Relaxed structures from a DFT study of interstitial F in amorphous In-Ga-Zn oxide (In:Ga:Zn = 4:2:3)

They can include metastable forms and reference structures, such as a clean host or a free molecule. Learned potentials proposed many of the starting structures, and made any amorphous part.

A periodic cell (FGa16In32O96Zn24, charge -1), relaxed in r2SCAN:
169
Lattice="13.0345 0 0 0 13.0345 0 0 0 13.0345" pbc="T T T"
Zn 8.869 0.087 0.011
In 12.495 6.334 0.308
In 8.202 4.176 0.387
O 12.898 4.252 0.446
O 10.778 7.74 0.364
O 0.305 1.162 0.496
O 5.811 0.278 0.733
O 7.693 8.497 0.773
In 3.261 5.577 0.917
O 8.185 11.51 0.904
O 6.299 3.348 0.982
Zn 9.11 7.029 0.976
Zn 1.755 8.607 1.351
O 8.39 1.332 1.535
O 4.836 9.976 1.458
In 11.99 12.714 1.451
O 3.158 0.905 1.624
Ga 6.615 1.632 1.631
Zn 11.466 9.125 1.573
O 12.418 10.733 1.74
In 6.19 11.499 1.708
O 0.032 7.806 1.79
Ga 1.415 1.212 1.948
O 11.369 2.495 1.995
O 8.625 5.424 2.063
O 3.014 7.285 2.139
O 2.083 10.27 2.2
F 11.652 5.63 2.325
O 3.484 4.269 2.47
Zn 12.677 3.781 2.632
Zn 5.294 3.882 2.596
Zn 7.831 8.979 2.673
O 9.861 9.413 2.749
Zn 9.213 11.349 2.678
In 9.774 1.755 3.016
O 0.54 12.893 2.97
O 10.48 12.752 3.069
O 1.149 2.541 3.163
Zn 3.709 10.371 3.209
Ga 0.727 11 3.196
Zn 4.144 0.717 3.328
O 5.743 1.903 3.254
O 7.417 10.786 3.33
O 4.922 11.965 3.433
Ga 7.78 5.656 3.653
In 13.004 6.858 3.656
O 7.367 7.5 3.75
Ga 3.23 7.563 3.929
O 6.234 4.74 4.05
O 0.542 4.936 4.111
In 2.485 3.971 4.236
O 8.51 2.993 4.273
O 4.353 8.918 4.458
O 12.63 10.207 4.53
Zn 0.991 1.233 4.722
O 1.5 7.887 4.661
In 10.716 9.36 4.667
O 2.163 11.003 4.718
Zn 6.161 11.163 4.747
O 2.999 0.917 4.863
O 10.897 1.851 4.862
O 3.348 6.003 4.945
O 11.461 7.418 4.883
In 6.499 2.617 5.099
O 9.857 11.153 5.323
In 11.154 12.814 5.279
O 4.238 3.347 5.408
Ga 9.929 3.298 5.444
O 8.522 5.8 5.357
O 11.057 4.742 5.528
Ga 7.553 7.858 5.561
Zn 3.288 12.187 5.662
O 0.048 0.071 5.907
O 1.412 2.989 5.889
In 5.108 5.307 5.884
Ga 10.229 6.451 5.865
In 1.19 9.583 5.854
O 6.971 9.67 5.938
O 9.313 8.342 6.056
O 6.952 0.88 6.228
In 12.998 4.43 6.258
O 4.984 11.402 6.329
O 6.079 7.159 6.49
In 4.958 9.122 6.53
Zn 2.423 6.716 6.623
In 3.153 2.074 6.777
O 6.498 3.893 6.791
In 8.591 10.659 6.861
O 2.885 8.653 7.012
O 10.311 0.105 7.231
O 9.256 3.233 7.175
Zn 8.107 5.063 7.228
O 0.778 6.03 7.286
O 2.912 13.027 7.473
In 8.52 1.15 7.646
O 0.431 10.471 7.587
O 3.898 5.696 7.652
O 9.727 6.228 7.664
In 0.962 12.46 7.67
In 5.635 12.885 7.676
O 4.873 1.865 8.1
O 12.22 3.772 8.161
O 7.76 12.15 8.199
Ga 9.888 7.941 8.447
O 11.726 7.968 8.545
O 9.246 9.705 8.532
Ga 6.088 3.34 8.592
Ga 10.481 3.58 8.589
O 2.336 2.746 8.682
O 5.137 9.212 8.724
Ga 11.223 0.375 8.825
Zn 2.86 4.642 8.932
O 7.04 5.144 8.875
O 13.012 0.68 8.991
In 3.038 8.874 9.103
Zn 12.85 9.464 9.08
O 7.3 2.024 9.191
Zn 0.454 2.699 9.213
In 5.262 6.286 9.196
O 10.184 1.819 9.293
In 13.021 6.421 9.266
O 5.154 12.454 9.667
Zn 3.734 1.922 9.809
O 4.761 4.129 9.795
O 1.197 8.126 9.756
O 2.395 10.731 9.88
O 10.751 12.039 9.913
O 9.669 4.288 10.018
O 1.3 4.947 10.001
In 8.801 11.29 9.984
O 3.639 7.125 10.141
O 9.407 7.526 10.192
Ga 6.092 9.152 10.297
Ga 3.528 12.033 10.406
In 8.306 5.783 10.464
O 6.624 7.33 10.462
Zn 6.409 0.568 10.646
In 8.756 2.439 10.784
O 2.671 0.616 10.943
O 12.357 9.803 10.941
O 7.28 10.34 10.973
O 8.214 0.316 11.206
O 0.052 2.521 11.188
O 12.177 6.6 11.268
In 10.919 8.315 11.334
O 5.052 1.777 11.39
Zn 2.171 7.385 11.37
Zn 0.763 0.7 11.483
O 7.291 3.847 11.49
Zn 1.159 10.367 11.518
Ga 11.454 11.491 11.567
O 9.954 10.276 11.78
In 5.224 3.85 11.948
In 1.303 4.151 11.903
O 5.121 8.928 11.885
O 0.192 11.987 11.892
O 3.924 11.657 12.202
O 8.171 6.126 12.541
O 2.311 9.128 12.524
O 9.718 2.946 12.599
O 3.196 3.738 12.613
In 6.33 7.348 12.644
Zn 8.262 10.016 12.695
In 3.948 0.669 12.8
O 1.627 6.207 12.777
O 10.808 12.956 12.786
In 11.716 2.538 12.945
Ga 3.975 9.947 12.894
O 5.116 5.757 13.007

A periodic cell (FGa16In32O96Zn24, charge -1), relaxed in HSE06:
169
Lattice="13.0345 0 0 0 13.0345 0 0 0 13.0345" pbc="T T T"
Zn 8.849 0.074 0.009
In 12.532 6.353 0.312
In 8.202 4.169 0.378
O 12.921 4.289 0.424
O 10.8 7.723 0.363
O 0.231 1.172 0.522
O 5.789 0.289 0.784
O 7.705 8.476 0.752
In 3.28 5.583 0.927
Zn 9.119 7.011 0.949
O 8.15 11.491 0.89
O 6.31 3.351 0.997
Zn 1.779 8.6 1.364
In 11.982 12.671 1.436
O 8.386 1.319 1.549
O 4.839 9.994 1.457
O 3.117 0.918 1.601
Zn 11.475 9.105 1.588
Ga 6.62 1.643 1.651
O 12.425 10.714 1.749
In 6.182 11.505 1.72
O 0.051 7.793 1.808
Ga 1.378 1.217 1.95
O 11.317 2.604 2.001
O 8.614 5.413 2.047
O 3.04 7.282 2.156
O 2.081 10.259 2.223
F 11.676 5.641 2.339
O 3.477 4.285 2.485
Zn 5.285 3.876 2.611
Zn 7.834 8.985 2.649
Zn 12.656 3.801 2.699
O 9.864 9.428 2.744
Zn 9.203 11.358 2.654
O 0.527 12.883 2.95
In 9.776 1.766 3.005
O 10.474 12.765 3.057
O 1.134 2.548 3.164
Zn 3.709 10.375 3.212
Ga 0.725 10.995 3.201
Zn 4.129 0.723 3.304
O 5.74 1.91 3.27
O 7.414 10.792 3.325
O 4.915 11.972 3.436
Ga 7.77 5.655 3.635
In 13.018 6.871 3.68
O 7.358 7.495 3.716
Ga 3.241 7.56 3.944
O 6.234 4.738 4.056
O 0.55 4.954 4.146
In 2.48 3.976 4.247
O 8.507 2.973 4.28
O 4.345 8.927 4.473
O 12.65 10.157 4.519
In 10.724 9.368 4.649
Zn 0.994 1.235 4.724
O 1.514 7.877 4.686
O 2.153 11.02 4.732
Zn 6.148 11.167 4.744
O 10.885 1.864 4.846
O 2.998 0.93 4.853
O 11.459 7.424 4.874
O 3.358 6.006 4.958
In 6.507 2.624 5.103
O 8.531 5.78 5.325
O 9.889 11.153 5.347
In 11.118 12.847 5.278
Ga 9.923 3.309 5.442
O 4.221 3.359 5.421
Ga 7.533 7.871 5.517
O 11.062 4.742 5.553
Zn 3.292 12.204 5.662
Ga 10.215 6.461 5.835
In 1.208 9.588 5.849
O 0.015 0.065 5.875
O 1.406 2.995 5.893
In 5.106 5.306 5.889
O 6.955 9.678 5.928
O 9.288 8.358 5.967
O 6.951 0.899 6.243
In 12.997 4.43 6.286
O 4.985 11.42 6.341
O 6.077 7.165 6.448
In 4.96 9.121 6.536
Zn 2.431 6.718 6.631
In 3.144 2.074 6.774
O 6.488 3.896 6.789
In 8.592 10.62 6.833
O 2.898 8.656 7.019
O 10.303 0.144 7.228
O 9.258 3.231 7.173
Zn 8.1 5.071 7.217
O 0.8 6.004 7.318
O 2.858 0.013 7.452
In 8.514 1.15 7.648
O 9.699 6.269 7.627
O 0.457 10.473 7.58
In 0.923 12.471 7.628
O 3.914 5.696 7.668
In 5.656 12.887 7.674
O 4.864 1.859 8.091
O 12.215 3.741 8.167
O 7.782 12.121 8.173
Ga 9.911 7.916 8.475
O 9.259 9.667 8.493
Ga 6.083 3.331 8.584
Ga 10.478 3.557 8.588
O 11.744 7.947 8.566
O 2.329 2.736 8.684
O 5.142 9.238 8.718
Ga 11.197 0.37 8.832
Zn 2.852 4.62 8.912
O 7.034 5.142 8.874
O 12.983 0.662 8.969
In 3.054 8.888 9.097
Zn 12.863 9.459 9.069
O 7.297 2.022 9.179
Zn 0.445 2.663 9.222
In 5.251 6.247 9.233
O 10.172 1.815 9.306
In 0.029 6.44 9.289
O 5.141 12.488 9.652
Zn 3.727 1.896 9.806
O 4.768 4.119 9.802
O 1.224 8.14 9.756
O 2.425 10.718 9.906
In 8.812 11.226 9.938
O 10.725 12.027 9.908
O 9.653 4.282 9.999
O 1.333 4.978 10.021
O 3.676 7.173 10.15
O 9.431 7.497 10.208
Ga 6.085 9.131 10.291
Ga 3.538 12.034 10.416
In 8.304 5.772 10.456
O 6.623 7.317 10.459
Zn 6.402 0.587 10.643
In 8.751 2.439 10.788
O 12.355 9.799 10.932
O 7.284 10.327 10.93
O 2.668 0.601 10.969
O 8.196 0.361 11.225
O 0.076 2.531 11.21
O 12.215 6.617 11.28
In 10.94 8.299 11.34
O 5.033 1.776 11.41
Zn 2.204 7.403 11.38
Zn 0.755 0.701 11.523
O 7.284 3.827 11.5
Zn 1.158 10.369 11.515
Ga 11.436 11.468 11.559
O 9.945 10.23 11.741
In 1.324 4.172 11.902
O 5.157 8.929 11.903
O 0.172 11.983 11.893
In 5.223 3.841 11.958
O 3.966 11.658 12.199
O 8.169 6.104 12.523
O 2.329 9.145 12.536
O 9.73 2.959 12.59
O 3.204 3.77 12.619
In 6.343 7.331 12.636
Zn 8.251 10.012 12.668
In 3.955 0.653 12.811
O 1.66 6.226 12.79
O 10.773 12.847 12.808
Ga 3.996 9.948 12.89
In 11.725 2.616 12.974
O 5.125 5.757 13.005
